Relaxed structures from a DFT study of these cases:
- In on Si's site with added H near the interface of SiO2 on Si(001)
- In on Si's site near the interface of SiO2 on Si(001)

They can include metastable forms and reference structures, such as a clean host or a free molecule. Learned potentials proposed many of the starting structures, and made any amorphous part.

A periodic cell (H7InO86Si165, charge -1, net moment 1 μB), relaxed in HSE06:
259
Lattice="12.1738 0 0 0 12.1738 0 -0.3008 0.1299 29.8115" pbc="T T T"
O 0.975 8.334 0.03
O 5.987 6.085 0.128
Si 9.376 11.264 0.136
O 3.829 1.382 0.243
Si 2.469 8.958 0.421
O 10.445 10.122 0.515
Si 2.278 0.926 0.567
Si 4.497 5.564 0.649
Si 5.306 1.921 0.72
Si 7.472 6.629 0.697
Si 11.734 7.689 0.655
Si 7.136 10.573 0.659
Si 11.92 3.917 0.765
Si 9.574 3.303 0.927
O 9.874 0.339 1.012
Si 2.337 10.986 1.704
Si 3.531 7.349 1.838
Si 6.128 0.084 1.949
Si 10.925 9.442 1.948
Si 1.133 2.441 1.969
Si 12.115 5.881 2.004
Si 7.218 8.597 1.958
Si 4.835 3.745 2.078
Si 8.428 4.984 2.06
Si 9.672 1.407 2.237
Si 0.534 10.419 3.187
Si 4.187 11.564 3.163
Si 2.935 3.15 3.327
Si 1.781 6.648 3.275
Si 5.337 8.017 3.257
Si 9.056 9.099 3.35
Si 6.655 4.295 3.421
Si 10.264 5.566 3.405
Si 7.819 0.696 3.453
Si 11.599 1.783 3.458
Si 3.559 1.228 4.569
Si 1.143 8.553 4.56
Si 4.763 9.811 4.644
Si 10.897 3.682 4.694
Si 2.382 4.924 4.734
Si 6.007 6.186 4.654
Si 8.455 10.968 4.682
Si -0.035 12.114 4.736
Si 7.22 2.495 4.796
Si 9.669 7.352 4.778
Si 1.794 0.616 6.024
Si 5.345 1.85 6.02
Si 11.54 7.977 6.032
Si 2.945 9.161 5.988
Si 6.606 10.378 6.018
Si 9.089 3.077 6.076
Si 0.536 4.31 6.051
Si 4.218 5.536 6.051
Si 7.817 6.742 6.068
Si 10.273 11.561 6.055
Si 6.003 0.042 7.372
Si 9.684 1.236 7.399
Si 1.156 2.46 7.37
Si 4.791 3.682 7.39
Si 8.459 4.904 7.408
Si -0.056 6.138 7.395
Si 3.582 7.358 7.389
Si 7.214 8.569 7.41
Si 10.893 9.763 7.424
Si 2.371 10.975 7.386
Si 7.835 0.651 8.732
Si 11.507 1.862 8.742
Si 2.964 3.086 8.743
Si 6.635 4.269 8.743
Si 4.192 11.597 8.734
Si 10.292 5.525 8.753
Si 1.766 6.726 8.753
Si 5.406 7.943 8.771
Si 9.051 9.152 8.767
Si 0.542 10.402 8.761
Si -0.062 0.062 10.118
Si 3.567 1.254 10.092
Si 7.25 2.466 10.121
Si 10.916 3.693 10.11
Si 2.381 4.9 10.12
Si 6.025 6.082 10.108
Si 9.647 7.315 10.124
Si 1.136 8.553 10.086
Si 4.806 9.794 10.091
Si 8.448 11.01 10.091
Si 5.396 1.854 11.442
Si 11.483 7.936 11.442
Si 2.977 9.155 11.4
Si 6.63 10.399 11.448
Si 10.265 11.643 11.449
Si 1.754 0.665 11.491
Si 9.08 3.115 11.475
Si 0.572 4.283 11.489
Si 4.212 5.488 11.479
Si 7.836 6.679 11.502
Si 3.643 7.372 12.735
Si 10.848 9.784 12.746
Si 9.694 1.308 12.832
Si 4.801 3.639 12.848
Si -0.069 6.115 12.783
Si 7.229 8.558 12.775
Si 2.343 10.951 12.759
Si 6.003 12.222 12.809
Si 1.186 2.48 12.914
Si 8.45 4.87 12.932
Si 7.821 0.764 14.143
Si 5.411 7.974 14.119
Si 9.018 9.219 14.097
Si 0.484 10.373 14.077
Si 4.165 11.503 14.108
Si 11.497 1.907 14.25
Si 10.358 5.536 14.194
Si 3.072 2.942 14.299
Si 6.572 4.22 14.274
In 1.87 6.709 14.472
Si 9.715 7.435 15.44
Si 8.348 11.076 15.4
Si 5.952 6.157 15.465
Si 4.743 9.727 15.52
Si -0.111 12.14 15.455
Si 3.605 1.038 15.585
Si 10.944 3.739 15.645
H 3.303 7.493 15.624
Si 7.144 2.393 15.744
Si 0.901 8.742 15.688
Si 2.603 4.655 15.791
Si 7.921 6.596 16.613
Si 6.41 10.905 16.73
Si 10.213 11.466 16.739
Si 1.806 0.086 16.816
Si 2.798 9.368 16.835
Si 8.894 3.569 16.87
Si 5.525 1.026 16.98
Si 0.697 4.278 17.009
Si 11.137 8.559 16.965
O 8.306 5.081 17.103
Si 4.383 5.522 17.08
O 10.517 10 17.413
O 2.459 10.882 17.405
O 0.404 5.77 17.612
H 9.959 0.268 17.832
H 5.076 4.455 17.874
O 7.81 7.613 17.889
O 6.872 10.152 18.13
O 1.247 0.8 18.171
O 3.059 8.427 18.176
O 9.211 3.115 18.417
O 0.922 3.365 18.355
O 11.296 7.839 18.422
Si 4.138 7.304 18.64
Si 11.705 6.344 18.834
Si 7.011 8.679 18.785
O 10.382 5.448 19.011
O 5.523 8.09 18.979
Si 1.555 2.079 19.085
Si 4.586 1.335 19.193
O 3.172 2.178 19.249
Si 9.673 4.13 19.595
O 4.316 12.026 19.834
O 3.718 6.72 20.132
O 5.615 2.118 20.178
O 0.409 6.342 20.173
O 7.826 8.834 20.174
O 0.782 1.889 20.5
O 10.75 3.362 20.489
O 8.417 4.623 20.461
H 2.125 10.995 20.614
O 6.085 5.739 20.806
O 7.984 1.461 21.102
H 2.407 7.948 21.069
Si 3.454 11.389 21.07
O 10.572 0.843 21.174
Si 11.526 2.16 21.197
O 8.692 11.143 21.153
Si 4.705 6.357 21.378
Si 6.529 2.024 21.503
Si 7.269 4.917 21.528
Si 8.108 9.684 21.514
Si 0.541 6.954 21.65
Si 9.088 0.432 21.676
O 1.723 8.045 21.738
O 4.208 10.108 21.709
O 6.702 3.514 22.105
O 11.333 7.663 22.065
O 3.329 0.345 22.23
O 5.035 7.69 22.218
O 4.013 5.226 22.302
O 6.719 9.783 22.318
O 9.189 9.012 22.488
O 5.84 1.082 22.637
O 0.785 5.691 22.633
Si 5.228 9.246 22.596
O 11.762 2.64 22.725
O 7.768 5.809 22.786
Si 4.321 1.137 23.216
O 3.882 2.684 23.187
O 9.973 4.572 23.216
Si 10.381 8.236 23.214
O 9.015 0.533 23.294
Si 3.878 4.237 23.569
Si 11.003 3.509 23.853
Si 8.954 5.643 23.868
O 9.727 7.037 24.093
Si 1.08 5.315 24.162
O 11.255 9.156 24.228
O 4.99 9.418 24.2
O 2.464 4.524 24.279
O 11.293 0.247 24.487
Si 9.843 0.942 24.608
O 4.237 0.461 24.695
O -0.078 4.322 24.722
O 5.043 4.522 24.664
O 10.1 2.527 24.762
O 1.14 6.669 25.025
O 1.69 12.002 24.979
O 4.804 7.054 25.166
O 8.408 5.114 25.286
Si 5.431 8.509 25.467
O 7.054 8.504 25.635
Si 0.216 12.158 25.626
Si 11.172 9.373 25.837
Si 3.081 12.282 25.77
O 9.066 0.458 25.916
Si 4.948 5.608 25.859
O 9.586 9.418 26.122
O -0.249 10.744 26.301
Si 1.123 7.372 26.473
O 2.259 8.521 26.512
O 0.317 1.306 26.599
O 11.869 8.132 26.627
Si 8.071 9.27 26.644
O 2.909 1.394 26.746
O 6.284 5.723 26.745
O 3.297 11.008 26.734
Si 7.759 5.074 26.755
O 3.687 5.219 26.769
O 7.466 10.761 26.835
O 4.808 8.989 26.886
O 7.475 3.555 27.207
Si 8.29 12.101 27.205
Si 3.314 9.485 27.264
Si 1.562 1.924 27.48
O 1.755 3.545 27.639
O 1.398 6.2 27.577
O 7.292 1.044 27.786
Si 2.488 5.002 27.817
O 8.725 5.888 27.774
O 8.167 8.477 28.044
Si 7.3 2.524 28.43
O 9.332 11.725 28.379
Si 8.74 7.16 28.81
O 1.289 1.212 28.908
O 3.01 9.393 28.852
H -0.163 4.281 29.165
H 6.052 10.488 29.227
O 5.906 2.604 29.262
O 3.173 5.177 29.275
O 10.267 7.433 29.345
O 8.566 2.825 29.377

A periodic cell (H7InO86Si165, charge -2), relaxed in HSE06:
259
Lattice="12.1738 0 0 0 12.1738 0 -0.3008 0.1299 29.8115" pbc="T T T"
O 0.971 8.335 0.025
O 5.978 6.083 0.122
Si 9.37 11.267 0.132
O 3.821 1.385 0.235
Si 2.466 8.956 0.42
O 10.438 10.124 0.506
Si 2.27 0.927 0.563
Si 5.298 1.921 0.716
Si 4.49 5.563 0.653
Si 7.462 6.628 0.694
Si 11.731 7.692 0.657
Si 7.129 10.576 0.652
Si 11.911 3.919 0.761
Si 9.566 3.303 0.926
O 9.867 0.341 1.01
Si 2.328 10.987 1.697
Si 3.522 7.348 1.838
Si 6.119 0.084 1.943
Si 7.207 8.598 1.95
Si 10.917 9.447 1.944
Si 1.123 2.442 1.964
Si 12.106 5.882 2.002
Si 4.827 3.743 2.076
Si 8.418 4.984 2.057
Si 9.663 1.409 2.237
Si 0.525 10.423 3.182
Si 4.175 11.567 3.157
Si 2.925 3.152 3.324
Si 1.771 6.65 3.274
Si 5.326 8.02 3.254
Si 9.045 9.098 3.34
Si 7.808 0.697 3.448
Si 6.645 4.295 3.419
Si 10.253 5.569 3.402
Si 11.59 1.786 3.455
Si 3.546 1.23 4.566
Si 5.993 6.188 4.649
Si 1.13 8.556 4.557
Si 4.746 9.814 4.637
Si 10.884 3.685 4.692
Si 2.37 4.926 4.733
Si 8.44 10.964 4.672
Si -0.046 12.117 4.732
Si 7.207 2.495 4.793
Si 9.656 7.356 4.773
Si 1.782 0.62 6.023
Si 5.331 1.853 6.018
Si 0.523 4.314 6.049
Si 4.204 5.541 6.049
Si 11.526 7.98 6.03
Si 2.929 9.165 5.986
Si 6.587 10.384 6.009
Si 10.258 11.555 6.042
Si 9.073 3.08 6.072
Si 7.801 6.748 6.06
Si 5.984 0.044 7.368
Si 9.662 1.226 7.381
Si 1.142 2.465 7.371
Si 4.776 3.687 7.388
Si 8.441 4.911 7.4
Si -0.071 6.141 7.394
Si 3.564 7.362 7.388
Si 7.188 8.575 7.398
Si 10.88 9.766 7.422
Si 2.356 10.979 7.387
Si 7.817 0.656 8.726
Si 11.482 1.846 8.72
Si 2.95 3.098 8.747
Si 6.616 4.283 8.741
Si 10.271 5.527 8.745
Si 9.023 9.161 8.747
Si 4.176 11.602 8.736
Si 1.75 6.731 8.754
Si 5.385 7.951 8.771
Si 0.531 10.402 8.765
Si -0.073 0.067 10.117
Si 3.552 1.262 10.093
Si 7.234 2.477 10.109
Si 10.884 3.67 10.077
Si 2.362 4.91 10.128
Si 5.99 6.09 10.114
Si 9.615 7.328 10.099
Si 1.125 8.555 10.096
Si 4.785 9.8 10.096
Si 8.433 11.014 10.082
Si 5.385 1.876 11.434
Si 0.528 4.253 11.444
Si 11.443 7.938 11.414
Si 2.968 9.156 11.421
Si 6.617 10.411 11.443
Si 10.252 11.641 11.443
Si 1.743 0.671 11.496
Si 9.057 3.117 11.471
Si 4.181 5.519 11.509
Si 7.813 6.688 11.491
Si 12.016 6.072 12.693
Si 10.849 9.787 12.744
Si 6 0.074 12.792
Si 9.685 1.309 12.824
Si 3.612 7.392 12.802
Si 7.219 8.569 12.768
Si 2.335 10.962 12.768
Si 1.176 2.494 12.911
Si 4.767 3.648 12.854
Si 8.394 4.871 12.926
Si 7.817 0.772 14.142
Si 10.309 5.535 14.149
Si 5.416 8.015 14.132
Si 9.013 9.229 14.089
Si 0.48 10.37 14.092
Si 4.176 11.543 14.091
Si 11.492 1.905 14.24
Si 3.049 2.974 14.326
Si 6.528 4.244 14.281
In 1.687 6.674 14.322
Si 9.72 7.439 15.419
Si 8.372 11.091 15.406
Si 5.937 6.193 15.482
Si 4.772 9.799 15.506
Si -0.081 12.155 15.455
Si 3.6 1.046 15.596
Si 10.934 3.754 15.604
Si 0.953 8.693 15.64
Si 7.139 2.414 15.735
Si 2.583 4.766 15.742
H 3.41 7.665 16.276
Si 7.926 6.611 16.599
Si 6.435 10.922 16.724
Si 10.254 11.463 16.725
Si 8.9 3.587 16.849
Si 2.905 9.14 16.809
Si 1.852 12.147 16.82
Si 11.194 8.549 16.914
Si 5.539 1.035 16.971
Si 0.704 4.258 16.957
O 8.316 5.097 17.096
Si 4.328 5.635 17.09
O 2.469 10.74 17.296
O 10.562 9.986 17.371
O 0.403 5.705 17.651
H 9.987 0.239 17.84
H 4.964 4.474 17.815
O 7.817 7.626 17.878
O 6.859 10.149 18.131
O 1.335 0.661 18.218
O 0.922 3.239 18.227
O 9.227 3.132 18.399
O 11.33 7.831 18.382
O 3.097 8.545 18.387
Si 4.137 7.35 18.72
Si 11.707 6.344 18.833
Si 7.025 8.681 18.791
Si 1.576 2.014 19.036
O 10.361 5.487 19.043
O 5.567 8.065 19.073
Si 4.602 1.341 19.18
O 3.185 2.178 19.238
Si 9.677 4.14 19.585
O 4.342 12.032 19.835
O 5.616 2.127 20.189
O 0.411 6.351 20.177
O 3.723 6.715 20.201
O 7.877 8.845 20.164
O 0.79 1.891 20.46
O 10.768 3.374 20.468
O 8.42 4.59 20.475
H 2.151 10.976 20.605
O 6.097 5.72 20.831
O 7.988 1.453 21.095
H 2.407 7.984 21.075
Si 3.478 11.378 21.055
O 10.583 0.856 21.164
Si 11.545 2.169 21.166
O 8.724 11.144 21.157
Si 4.728 6.351 21.413
Si 6.535 2.017 21.504
Si 7.279 4.896 21.541
Si 8.138 9.683 21.507
Si 9.104 0.438 21.666
Si 0.562 6.952 21.651
O 4.237 10.103 21.71
O 1.728 8.057 21.753
O 6.717 3.496 22.131
O 11.348 7.638 22.092
O 3.341 0.328 22.229
O 4.047 5.22 22.349
O 5.08 7.68 22.257
O 6.749 9.783 22.317
O 9.212 9.013 22.494
O 5.851 1.068 22.639
O 0.83 5.685 22.629
Si 5.259 9.244 22.596
O 11.784 2.645 22.7
O 7.783 5.794 22.797
Si 4.331 1.119 23.214
O 3.894 2.668 23.213
O 9.996 4.578 23.218
Si 10.394 8.229 23.224
O 9.028 0.542 23.287
Si 3.901 4.22 23.598
Si 11.029 3.506 23.835
Si 8.97 5.639 23.875
O 9.73 7.039 24.11
Si 1.105 5.309 24.159
O 11.267 9.153 24.237
O 5.015 9.425 24.203
O 2.487 4.516 24.307
O 11.3 0.234 24.485
Si 9.856 0.943 24.599
O 4.248 0.441 24.696
O 10.13 2.525 24.75
O -0.053 4.313 24.712
O 5.061 4.499 24.702
O 1.147 6.664 25.024
O 1.698 11.991 24.979
O 4.817 7.049 25.167
O 8.426 5.105 25.293
Si 5.444 8.507 25.464
O 7.067 8.499 25.638
Si 0.225 12.152 25.624
Si 11.182 9.371 25.843
Si 3.09 12.271 25.768
O 9.075 0.468 25.91
Si 4.962 5.609 25.872
O 9.597 9.417 26.134
O -0.239 10.742 26.309
Si 1.13 7.366 26.471
O 2.27 8.512 26.51
O 0.325 1.305 26.589
O 11.88 8.129 26.633
Si 8.079 9.27 26.644
O 2.916 1.385 26.743
O 3.303 11.001 26.738
Si 7.77 5.074 26.759
O 3.701 5.232 26.789
O 6.3 5.736 26.754
O 7.476 10.763 26.825
O 4.818 8.983 26.885
O 7.474 3.557 27.209
Si 8.295 12.107 27.196
Si 3.322 9.476 27.264
Si 1.569 1.921 27.474
O 1.766 3.541 27.63
O 1.399 6.194 27.576
O 7.29 1.046 27.773
Si 2.491 5 27.82
O 8.735 5.887 27.778
O 8.167 8.479 28.047
Si 7.295 2.522 28.427
O 9.331 11.734 28.375
Si 8.738 7.161 28.814
O 1.285 1.212 28.901
O 3.013 9.383 28.85
H -0.173 4.283 29.159
H 6.049 10.494 29.216
O 5.898 2.6 29.255
O 3.162 5.17 29.284
O 10.263 7.437 29.346
O 8.56 2.819 29.376
